Relaxed structures from a DFT study of Si2H6 adsorbed on Ge(100)-(2×1), with one Cl on each dimer atom

They can include metastable forms and reference structures, such as a clean host or a free molecule. Learned potentials proposed many of the starting structures, and made any amorphous part.

A slab (Cl8Ge56H22Si2), relaxed in r2SCAN+rVV10 with the first 32 atoms held:
88
Lattice="11.3135 0 0 0 11.3135 0 0 0 32" pbc="T T F"
H 3.676 0.848 5.005
H 9.331 0.846 5
H 4.809 1.98 5.005
H 10.467 1.982 5
H 0.846 3.675 5
H 6.505 3.676 5.005
H 1.982 4.811 5
H 7.637 4.809 5.005
H 3.675 6.503 5
H 9.333 6.505 5.005
H 4.811 7.639 5
H 10.465 7.637 5.005
H 0.848 9.333 5.005
H 6.503 9.331 5
H 1.98 10.465 5.005
H 7.639 10.467 5
Ge 2.828 0 5.937
Ge 8.485 0 5.937
Ge 0 2.828 5.937
Ge 5.657 2.828 5.937
Ge 2.828 5.657 5.937
Ge 8.485 5.657 5.937
Ge 0 8.485 5.937
Ge 5.657 8.485 5.937
Ge 1.414 1.414 7.351
Ge 7.071 1.414 7.351
Ge 4.243 4.243 7.351
Ge 9.899 4.243 7.351
Ge 1.414 7.071 7.351
Ge 7.071 7.071 7.351
Ge 4.243 9.899 7.351
Ge 9.899 9.899 7.351
Ge 11.293 0.02 8.757
Ge 2.81 2.848 8.756
Ge 8.504 2.809 8.758
Ge 0.02 5.636 8.758
Ge 5.639 5.675 8.759
Ge 2.849 8.465 8.757
Ge 8.465 8.504 8.757
Ge 5.677 11.294 8.758
Ge 4.244 1.416 10.092
Ge 7.072 4.242 10.097
Ge 9.896 7.068 10.091
Ge 1.415 9.9 10.091
Ge 9.9 1.415 10.244
Ge 1.415 4.24 10.243
Ge 4.244 7.07 10.243
Ge 7.073 9.899 10.243
Ge 2.829 0.002 11.463
Ge 5.657 2.828 11.471
Ge 8.487 5.656 11.472
Ge 11.31 8.484 11.459
Ge 8.486 0 11.698
Ge 0.001 2.828 11.7
Ge 2.831 5.653 11.696
Ge 5.661 8.482 11.696
Ge 1.481 1.349 13.01
Ge 7.009 1.476 13.012
Ge 4.306 4.178 13.016
Ge 9.84 4.307 13.016
Ge 7.136 7.008 13.015
Ge 1.349 7.133 12.996
Ge 9.966 9.834 13.006
Ge 4.184 9.966 13.001
Ge 2.312 9.003 14.242
Ge 5.136 0.519 14.267
Ge 3.352 2.302 14.27
Ge 7.965 3.35 14.266
Ge 6.181 5.133 14.269
Ge 10.797 6.183 14.266
Ge 9.011 7.965 14.266
Ge 0.525 10.788 14.261
Cl 2.864 8.414 16.238
Cl 2.826 2.81 16.292
Cl 8.479 2.824 16.287
Cl 5.668 5.642 16.294
Cl 0.018 5.69 16.29
Cl 8.502 8.489 16.288
Cl 5.649 11.301 16.286
Cl 11.297 11.312 16.275
H 2.716 11.139 17.972
H 11.264 9.023 18.616
H 1.75 7.46 18.981
Si 2.704 10.496 19.309
Si 1.154 8.741 19.439
H 4.07 9.989 19.599
H 2.367 0.219 20.319
H 0.729 8.568 20.852

A slab (Cl8Ge56H22Si2), relaxed in r2SCAN+rVV10 with the first 32 atoms held:
88
Lattice="11.3135 0 0 0 11.3135 0 0 0 32" pbc="T T F"
H 3.676 0.848 5.005
H 9.331 0.846 5
H 4.809 1.98 5.005
H 10.467 1.982 5
H 0.846 3.675 5
H 6.505 3.676 5.005
H 1.982 4.811 5
H 7.637 4.809 5.005
H 3.675 6.503 5
H 9.333 6.505 5.005
H 4.811 7.639 5
H 10.465 7.637 5.005
H 0.848 9.333 5.005
H 6.503 9.331 5
H 1.98 10.465 5.005
H 7.639 10.467 5
Ge 2.828 0 5.937
Ge 8.485 0 5.937
Ge 0 2.828 5.937
Ge 5.657 2.828 5.937
Ge 2.828 5.657 5.937
Ge 8.485 5.657 5.937
Ge 0 8.485 5.937
Ge 5.657 8.485 5.937
Ge 1.414 1.414 7.351
Ge 7.071 1.414 7.351
Ge 4.243 4.243 7.351
Ge 9.899 4.243 7.351
Ge 1.414 7.071 7.351
Ge 7.071 7.071 7.351
Ge 4.243 9.899 7.351
Ge 9.899 9.899 7.351
Ge 11.296 0.016 8.754
Ge 8.504 2.809 8.757
Ge 2.808 2.853 8.759
Ge 0.019 5.637 8.757
Ge 5.636 5.677 8.756
Ge 2.849 8.463 8.757
Ge 8.465 8.504 8.761
Ge 5.676 11.294 8.756
Ge 4.243 1.415 10.089
Ge 7.068 4.243 10.091
Ge 9.903 7.069 10.096
Ge 1.413 9.895 10.091
Ge 9.903 1.413 10.235
Ge 1.418 4.254 10.249
Ge 4.242 7.067 10.245
Ge 7.063 9.896 10.245
Ge 5.654 2.829 11.465
Ge 8.482 5.657 11.464
Ge 0.009 8.478 11.472
Ge 2.828 11.312 11.455
Ge 0.004 2.827 11.687
Ge 2.825 5.671 11.717
Ge 5.641 8.487 11.704
Ge 8.49 11.309 11.684
Ge 1.478 1.345 12.994
Ge 7.016 1.473 12.993
Ge 4.304 4.178 13.016
Ge 9.842 4.304 12.998
Ge 7.131 7.01 13.008
Ge 1.379 7.181 13.046
Ge 9.966 9.835 12.995
Ge 4.132 9.942 13.011
Ge 5.143 0.497 14.221
Ge 3.361 2.28 14.246
Ge 10.799 6.183 14.239
Ge 0.544 10.766 14.229
Ge 7.974 3.34 14.253
Ge 6.194 5.121 14.252
Ge 9.011 7.963 14.251
Ge 2.33 9.006 14.39
Cl 11.258 0.019 16.234
Cl 5.687 11.269 16.241
Cl 2.842 2.712 16.295
Cl 8.476 2.824 16.279
Cl 5.697 5.6 16.296
Cl 11.288 5.63 16.272
Cl 8.504 8.466 16.284
Si 2.763 8.823 16.735
H 4.011 8.057 16.94
H 2.889 10.217 17.212
H 1.592 8.152 17.343
H 2.906 5.678 17.592
H 1.453 4.24 18.899
Si 2.627 5.137 18.937
Cl 4.264 4.065 19.555
H 2.401 6.245 19.891

A slab (Cl8Ge56H22Si2), relaxed in r2SCAN+rVV10 with the first 32 atoms held:
88
Lattice="11.3135 0 0 0 11.3135 0 0 0 32" pbc="T T F"
H 3.676 0.848 5.005
H 9.331 0.846 5
H 4.809 1.98 5.005
H 10.467 1.982 5
H 0.846 3.675 5
H 6.505 3.676 5.005
H 1.982 4.811 5
H 7.637 4.809 5.005
H 3.675 6.503 5
H 9.333 6.505 5.005
H 4.811 7.639 5
H 10.465 7.637 5.005
H 0.848 9.333 5.005
H 6.503 9.331 5
H 1.98 10.465 5.005
H 7.639 10.467 5
Ge 2.828 0 5.937
Ge 8.485 0 5.937
Ge 0 2.828 5.937
Ge 5.657 2.828 5.937
Ge 2.828 5.657 5.937
Ge 8.485 5.657 5.937
Ge 0 8.485 5.937
Ge 5.657 8.485 5.937
Ge 1.414 1.414 7.351
Ge 7.071 1.414 7.351
Ge 4.243 4.243 7.351
Ge 9.899 4.243 7.351
Ge 1.414 7.071 7.351
Ge 7.071 7.071 7.351
Ge 4.243 9.899 7.351
Ge 9.899 9.899 7.351
Ge 11.294 0.019 8.762
Ge 8.506 2.805 8.756
Ge 2.807 2.851 8.756
Ge 0.019 5.639 8.757
Ge 5.632 5.677 8.759
Ge 2.847 8.467 8.758
Ge 8.469 8.503 8.756
Ge 5.678 11.293 8.755
Ge 4.244 1.416 10.084
Ge 7.07 4.239 10.084
Ge 9.902 7.073 10.094
Ge 1.412 9.895 10.099
Ge 9.902 1.417 10.25
Ge 1.412 4.244 10.243
Ge 4.234 7.07 10.249
Ge 7.074 9.898 10.238
Ge 2.832 0.005 11.458
Ge 5.658 2.826 11.458
Ge 8.484 5.651 11.45
Ge 0.003 8.478 11.481
Ge 11.305 2.845 11.705
Ge 2.809 5.663 11.71
Ge 5.662 8.484 11.689
Ge 8.49 11.305 11.698
Ge 1.479 1.356 12.999
Ge 7.012 1.474 13
Ge 4.305 4.181 12.994
Ge 9.852 4.358 13.013
Ge 7.146 7.004 12.988
Ge 1.302 7.105 13.048
Ge 9.959 9.821 13.02
Ge 4.18 9.961 12.995
Ge 3.366 2.3 14.244
Ge 7.97 3.362 14.227
Ge 6.181 5.136 14.238
Ge 2.313 8.992 14.247
Ge 0.532 10.79 14.247
Ge 5.141 0.516 14.252
Ge 9.028 7.92 14.258
Ge 10.81 6.138 14.408
Cl 8.321 8.518 16.216
Cl 5.647 0.025 16.285
Cl 0.012 0.109 16.255
Cl 2.905 2.827 16.286
Cl 8.444 2.863 16.276
Cl 5.671 5.641 16.269
Cl 2.93 8.501 16.259
H 0.083 3.918 16.548
Si 11.235 5.384 16.644
H 1.155 6.034 17.135
H 11.247 8.391 17.233
H 10.042 5.753 17.435
Si 11.205 8.997 18.582
H 10.01 9.848 18.739
H 1.134 9.746 18.855
Cl 11.075 7.455 19.943

A slab (Cl8Ge56H22Si2), relaxed in r2SCAN+rVV10 with the first 32 atoms held:
88
Lattice="11.3135 0 0 0 11.3135 0 0 0 32" pbc="T T F"
H 3.676 0.848 5.005
H 9.331 0.846 5
H 4.809 1.98 5.005
H 10.467 1.982 5
H 0.846 3.675 5
H 6.505 3.676 5.005
H 1.982 4.811 5
H 7.637 4.809 5.005
H 3.675 6.503 5
H 9.333 6.505 5.005
H 4.811 7.639 5
H 10.465 7.637 5.005
H 0.848 9.333 5.005
H 6.503 9.331 5
H 1.98 10.465 5.005
H 7.639 10.467 5
Ge 2.828 0 5.937
Ge 8.485 0 5.937
Ge 0 2.828 5.937
Ge 5.657 2.828 5.937
Ge 2.828 5.657 5.937
Ge 8.485 5.657 5.937
Ge 0 8.485 5.937
Ge 5.657 8.485 5.937
Ge 1.414 1.414 7.351
Ge 7.071 1.414 7.351
Ge 4.243 4.243 7.351
Ge 9.899 4.243 7.351
Ge 1.414 7.071 7.351
Ge 7.071 7.071 7.351
Ge 4.243 9.899 7.351
Ge 9.899 9.899 7.351
Ge 11.291 0.02 8.756
Ge 2.809 2.847 8.76
Ge 8.505 2.807 8.757
Ge 0.019 5.639 8.756
Ge 5.639 5.673 8.754
Ge 2.846 8.466 8.757
Ge 8.465 8.51 8.76
Ge 5.677 11.294 8.756
Ge 4.247 1.412 10.093
Ge 7.068 4.237 10.09
Ge 9.898 7.072 10.091
Ge 1.408 9.899 10.091
Ge 9.897 1.409 10.245
Ge 1.405 4.239 10.243
Ge 4.246 7.07 10.234
Ge 7.076 9.911 10.249
Ge 2.825 -0.001 11.458
Ge 5.666 2.818 11.472
Ge 8.484 5.654 11.454
Ge 11.307 8.487 11.47
Ge 8.48 0.017 11.721
Ge 11.296 2.83 11.701
Ge 2.833 5.652 11.681
Ge 5.662 8.484 11.685
Ge 1.476 1.354 13
Ge 4.31 4.179 12.991
Ge 9.786 4.282 13.009
Ge 7.133 7.001 12.992
Ge 1.36 7.127 12.992
Ge 9.959 9.838 13.026
Ge 4.186 9.963 12.991
Ge 7.035 1.527 13.052
Ge 5.136 0.528 14.237
Ge 3.352 2.309 14.245
Ge 6.201 5.108 14.228
Ge 10.801 6.148 14.219
Ge 9.019 7.931 14.245
Ge 2.323 8.993 14.246
Ge 0.548 10.778 14.247
Ge 7.99 3.351 14.397
Cl 0.011 5.598 16.242
Cl 5.593 5.677 16.229
Cl 2.844 2.818 16.276
Cl 8.484 8.326 16.305
Cl 2.818 8.472 16.273
Cl 0.092 11.276 16.297
Cl 5.579 11.273 16.274
Si 8.384 3.117 16.746
H 9.622 2.335 16.94
H 7.186 2.442 17.287
H 8.515 4.497 17.259
H 8.507 11.305 17.327
Si 8.446 10.791 18.707
H 7.224 9.984 18.91
H 9.657 10.011 19.033
Cl 8.366 1.104 19.971
